Relaxed crystal structures

V2O2(OH)3 (Cm), relaxed in r2SCAN+rVV10:
{"group": "Cm", "cell": {"a": 12.095, "b": 2.973, "c": 4.77, "beta": 99.23}, "sites": [["V", "2a", 0, 0, 0], ["V", "2a", 0.2732, 0, 0.8161], ["O", "2a", 0.1307, 0, 0.915], ["O", "2a", 0.4356, 0, 0.7317], ["O", "2a", 0.5238, 0, 0.2851], ["O", "2a", 0.7326, 0, 0.5259], ["O", "2a", 0.8316, 0, 0.0535], ["H", "2a", 0.4618, 0, 0.5403], ["H", "2a", 0.6036, 0, 0.3847], ["H", "2a", 0.7749, 0, 0.3642]]}

RhO(OH) (Pmn21), relaxed in r2SCAN+rVV10:
{"group": "Pmn2_1", "cell": {"a": 3.088, "b": 4.29, "c": 4.925}, "sites": [["Rh", "2a", 0, 0.2435, 0], ["O", "2a", 0, 0.4846, 0.3599], ["O", "2a", 0, 0.0181, 0.638], ["H", "2a", 0, 0.2803, 0.4874]]}

CoO2H (Pa-3), relaxed in r2SCAN+rVV10:
{"group": "Pa-3", "cell": {"a": 4.696}, "sites": [["Co", "4a", 0, 0, 0], ["O", "8c", 0.3561, 0.3561, 0.3561], ["H", "4b", 0.5, 0.5, 0.5]]}

CoO2H (Pca21), relaxed in r2SCAN+rVV10:
{"group": "Pca2_1", "cell": {"a": 5.416, "b": 4.122, "c": 4.853}, "sites": [["Co", "4a", 0.8836, 0.7428, 0.25], ["O", "4a", 0.1406, 0.9941, 0.4261], ["O", "4a", 0.3592, 0.5079, 0.5731], ["H", "4a", 0.2398, 0.7827, 0.4933]]}

InO(OH) (P213), relaxed in r2SCAN+rVV10:
{"group": "P2_13", "cell": {"a": 5.326}, "sites": [["In", "4a", -0.0103, -0.0103, -0.0103], ["O", "4a", 0.3646, 0.3646, 0.3646], ["O", "4a", 0.6368, 0.6368, 0.6368], ["H", "4a", 0.5244, 0.5244, 0.5244]]}

CoO2H (Pna21), relaxed in r2SCAN+rVV10:
{"group": "Pna2_1", "cell": {"a": 4.857, "b": 5.413, "c": 4.105}, "sites": [["Co", "4a", 0.2467, 0.8837, 0], ["O", "4a", 0.4279, 0.1411, 0.2403], ["O", "4a", 0.5736, 0.3584, 0.7566], ["H", "4a", 0.4948, 0.2421, 0.0195]]}

IrO2H (Pnnm), relaxed in r2SCAN+rVV10:
{"group": "Pnnm", "cell": {"a": 4.207, "b": 4.974, "c": 3.188}, "sites": [["Ir", "2a", 0, 0, 0], ["O", "4g", 0.2332, 0.3644, 0], ["H", "2c", 0, 0.5, 0]]}

CoO2H (Pmn21), no spin, relaxed in r2SCAN+rVV10:
{"group": "Pmn2_1", "cell": {"a": 2.832, "b": 9.25, "c": 4.117}, "sites": [["Co", "2a", 0, 0.1237, 0.002], ["Co", "2a", 0, 0.6268, 0.9957], ["O", "2a", 0, 0.8024, 0.239], ["O", "2a", 0, 0.9483, 0.7591], ["O", "2a", 0, 0.448, 0.7579], ["O", "2a", 0, 0.3012, 0.2395], ["H", "2a", 0, 0.8717, 0.0162], ["H", "2a", 0, 0.3796, 0.9777]]}
